Crystal record: Y3FeGa5 (P-62m)

Y3FeGa5 was modelled from Y3NiIn5 (P-62m; itself a constructed crystal) by replacing Ni by Fe, then replacing In by Ga.

Structure relaxed by PBEsol in the program VASP. Relaxed separately: the hybrid HSE06 (our DFT code).

Computing times, on virtual CPUs of a shared AMD EPYC server
Method | k-points | One run
PBEsol (VASP) | 5×5×7 | not given
r2SCAN (our DFT code) | 5×5×7 | 51 s on 1 CPU
HISS (our DFT code) | 5×5×7 | 77 s on 8 CPUs
HSE06 (our DFT code) | 5×5×7 | 78 s on 8 CPUs
PBEsol+DMFT (w2dynamics) | 8×6×6 | not given
One run is the wall time to compute the 9-atom cell from scratch, at fixed geometry with those k-points, plus any analysis of its bands, orbitals and charges, which differs between methods. DMFT's k-points and times are for primitive cells, which can have fewer atoms, and one run covers its bands and all the iterations of its loop.

The anisotropy is the energy with the spins across an axis, as a mean over such directions, less that with them along it. Here that axis is the crystal's main axis of symmetry. It is the spin-orbit part alone, with no dipolar or shape energy, for a perfectly ordered crystal at 0 K, from the magnetic force theorem on a finer k-mesh than the one listed (in the first method, 11×11×16). In tests on 17 metals, PBEsol gave the measured sign for 16, but came within a factor of two for only 10. HSE06 tends to make a metal's bands too wide and its moments too large, so a GGA is often nearer to measurement. The spins were started parallel, and another order may lie lower.

data_Y3FeGa5
_symmetry_space_group_name_H-M 'P-62m'
_symmetry_Int_Tables_number 189
_cell_length_a 6.831
_cell_length_b 6.831
_cell_length_c 4.168
_cell_angle_alpha 90
_cell_angle_beta 90
_cell_angle_gamma 120
loop_
_atom_site_label
_atom_site_fract_x
_atom_site_fract_y
_atom_site_fract_z
Fe1 0 0 0
Y1 0 0.4062 0
Ga1 0.3333 0.6667 0.5
Ga2 0 0.7671 0.5

Formation energy (eV/atom): PBEsol gives −0.600
Spin moment per atom (μB): PBEsol gives 0.14, HSE06 gives 0.34
Volume per atom (Å³): PBEsol gives 18.71
Magnetocrystalline anisotropy (positive for an easy axis), in meV/atom: PBEsol gives 0.056

It has no band gap in PBEsol, and the states at the Fermi level are mainly Fe d and Y d. It has none in HISS or HSE06 either. Local-orbital LDA in the program CP2K has no result, as it didn't converge within the allowed steps. Dynamical mean-field theory (PBEsol+DMFT in w2dynamics; U = 6.6 eV and J = 0.82 eV on Fe d) describes the paramagnet at 600 K. Such results depend on U and J. The paramagnet is a metal whose quasiparticles are damped, so its mass enhancement is rough. It has a mass enhancement of 2.3 and unscreened d moments of up to 1.5 μB.

At 0 K, PBEsol in our DFT code finds no imaginary vibration at the zone centre, though r2SCAN in our DFT code finds it unstable, with imaginary vibration at the zone centre (down to 362i cm⁻¹).